Relaxed surfaces of CaSbAu (F-43m)

Miller indices refer to the conventional cell with roughly a = 6.7 Å. A slab's termination, or an adsorbate's site, needn't be the most stable one. Unless it was free, the lattice is the bulk crystal's, which may come from another functional.

A (100) slab (10 Au, 10 Ca and 10 Sb atoms), relaxed in r2SCAN:
30
Lattice="6.7665 0 0 0 6.7665 0 0 0 31.9363" pbc="T T F"
Au 1.692 5.075 8.337
Sb 3.431 0.048 9.201
Ca 6.544 0.222 9.202
Ca 3.606 3.161 9.202
Sb 6.718 3.335 9.201
Au 1.692 1.692 10.916
Au 5.075 5.075 10.917
Sb 6.756 0.01 12.585
Ca 0.016 3.398 12.587
Sb 3.394 3.374 12.585
Ca 3.368 6.752 12.587
Au 5.075 1.692 14.261
Au 1.692 5.075 14.294
Sb 3.385 0 15.968
Ca 6.758 0 15.968
Ca 3.392 3.383 15.968
Sb 6.765 3.383 15.968
Au 1.692 1.692 17.643
Au 5.075 5.075 17.675
Ca 3.368 0.014 19.349
Ca 0.016 3.369 19.349
Sb 3.394 3.393 19.351
Sb 6.756 6.757 19.351
Au 5.075 1.692 21.019
Au 1.692 5.075 21.021
Sb 6.718 3.432 22.735
Ca 3.606 3.605 22.734
Ca 6.544 6.544 22.734
Sb 3.431 6.718 22.735
Au 1.692 1.692 23.6

A (100) slab (5 Au, 5 Ca and 5 Sb atoms), relaxed in r2SCAN with the first 6 atoms held:
15
Lattice="4.7846 0 0 0 4.7846 0 0 0 30.2446" pbc="T T F"
Au 2.392 0 12.585
Ca 0 0 14.277
Sb 2.392 2.392 14.277
Au 0 2.392 15.968
Sb 0 0 17.66
Ca 2.392 2.392 17.66
Ca 0 0 7.449
Sb 2.392 2.392 7.562
Au 0 2.392 9.177
Sb 0 0 10.938
Ca 2.392 2.392 10.861
Au 2.392 0 19.306
Ca 0 0 20.935
Sb 2.392 2.392 21.228
Au 0 2.392 22.433

A (110) slab (7 Au, 7 Ca and 7 Sb atoms), relaxed in r2SCAN:
21
Lattice="4.7846 0 0 0 6.7665 0 0 0 29.3739" pbc="T T F"
Au 2.392 2.571 7.048
Sb 0 3.678 7.233
Ca 0 0.36 7.77
Au 0 4.875 9.83
Ca 2.392 3.136 9.868
Sb 2.392 6.56 9.921
Au 2.392 1.506 12.316
Sb 0 3.181 12.275
Ca 0 6.548 12.281
Ca 2.392 3.195 14.687
Au 0 4.886 14.687
Sb 2.392 6.568 14.687
Au 2.392 1.506 17.058
Sb 0 3.181 17.099
Ca 0 6.548 17.093
Ca 2.392 3.136 19.506
Au 0 4.875 19.544
Sb 2.392 6.56 19.453
Ca 0 0.36 21.604
Sb 0 3.678 22.141
Au 2.392 2.571 22.326

A (210) slab (20 Au, 20 Ca and 20 Sb atoms), relaxed in r2SCAN with the first 26 atoms held:
60
Lattice="8.2872 0 0 -2.7624 12.3539 0 0 0 30.1504" pbc="T T F"
Au 0 1.853 12.049
Au 2.762 8.03 12.049
Ca 5.525 1.235 12.806
Sb 6.906 4.324 12.806
Ca 0 7.412 12.806
Sb 1.381 10.501 12.806
Au 4.144 3.706 13.562
Au -1.381 9.883 13.562
Sb 0 0 14.319
Ca 1.381 3.088 14.319
Sb 2.762 6.177 14.319
Ca 4.144 9.265 14.319
Au 0 5.559 15.075
Au 2.762 11.736 15.075
Sb 4.144 1.853 15.832
Ca 5.525 4.942 15.832
Sb -1.381 8.03 15.832
Ca 0 11.119 15.832
Au 1.381 1.235 16.588
Au 4.144 7.412 16.588
Ca 6.906 0.618 17.345
Sb 0 3.706 17.345
Ca 1.381 6.795 17.345
Sb 2.762 9.883 17.345
Au 5.525 3.088 18.101
Au 0 9.265 18.101
Sb 5.787 5.255 7.952
Sb -0.059 11.328 8.245
Au 6.532 2.75 8.319
Ca 3.745 1.988 8.423
Ca -1.042 8.287 8.353
Au 3.185 5.358 8.514
Au 5.637 10.653 9.192
Ca 2.622 9.842 9.593
Sb 6.884 0.565 9.775
Sb 1.353 6.897 9.766
Ca 0.339 3.925 9.957
Au 6.805 6.215 10.49
Au 1.452 12.324 10.527
Ca 4.082 5.473 11.23
Sb 5.466 8.651 11.222
Sb 2.764 2.425 11.384
Ca -1.298 11.778 11.361
Ca 2.75 2.528 18.786
Sb 4.073 5.541 18.778
Ca 5.503 8.557 18.919
Sb -1.325 11.687 18.916
Au 4.189 11.107 19.596
Au 1.326 4.897 19.657
Ca 6.735 4.79 20.266
Sb 5.54 1.204 20.393
Sb 0.205 7.459 20.384
Ca 1.467 10.416 20.472
Au 2.82 0.825 21.001
Ca 2.941 6.506 21.629
Au 6.155 7.826 21.606
Au 7.499 2.439 21.746
Ca -2.614 12.114 21.913
Sb 1.708 3.236 21.998
Sb 4.109 9.427 22.085

A (331) slab (10 Au, 10 Ca and 10 Sb atoms), relaxed in r2SCAN with the first 12 atoms held:
30
Lattice="4.7846 0 0 2.3923 10.4279 0 0 0 29.7673" pbc="T T F"
Sb 4.785 4.391 12.167
Au 2.392 2.744 12.555
Ca 4.785 1.098 12.943
Sb 2.392 8.233 13.719
Au 4.785 6.586 14.107
Ca 2.392 4.94 14.496
Sb 2.392 1.647 15.272
Au 0 0 15.66
Ca 4.785 8.781 16.048
Sb 4.785 5.488 16.824
Au 2.392 3.842 17.212
Ca 4.785 2.195 17.6
Sb 4.785 3.318 7.581
Ca 4.785 0.16 8.343
Au 2.392 2.075 8.322
Au 4.785 5.91 8.593
Sb 2.392 7.428 8.792
Ca 2.392 4.424 9.92
Sb 2.392 0.523 10.655
Au 2.392 9.282 11.016
Ca 4.785 7.5 11.199
Sb 2.392 9.327 18.438
Au 4.785 7.699 18.78
Ca 2.392 6.011 19.192
Sb 2.392 2.77 19.882
Au 4.785 1.163 20.413
Ca 4.785 9.973 20.742
Ca 4.785 3.831 21.661
Sb 4.785 6.983 21.676
Au 2.392 5.99 22.108
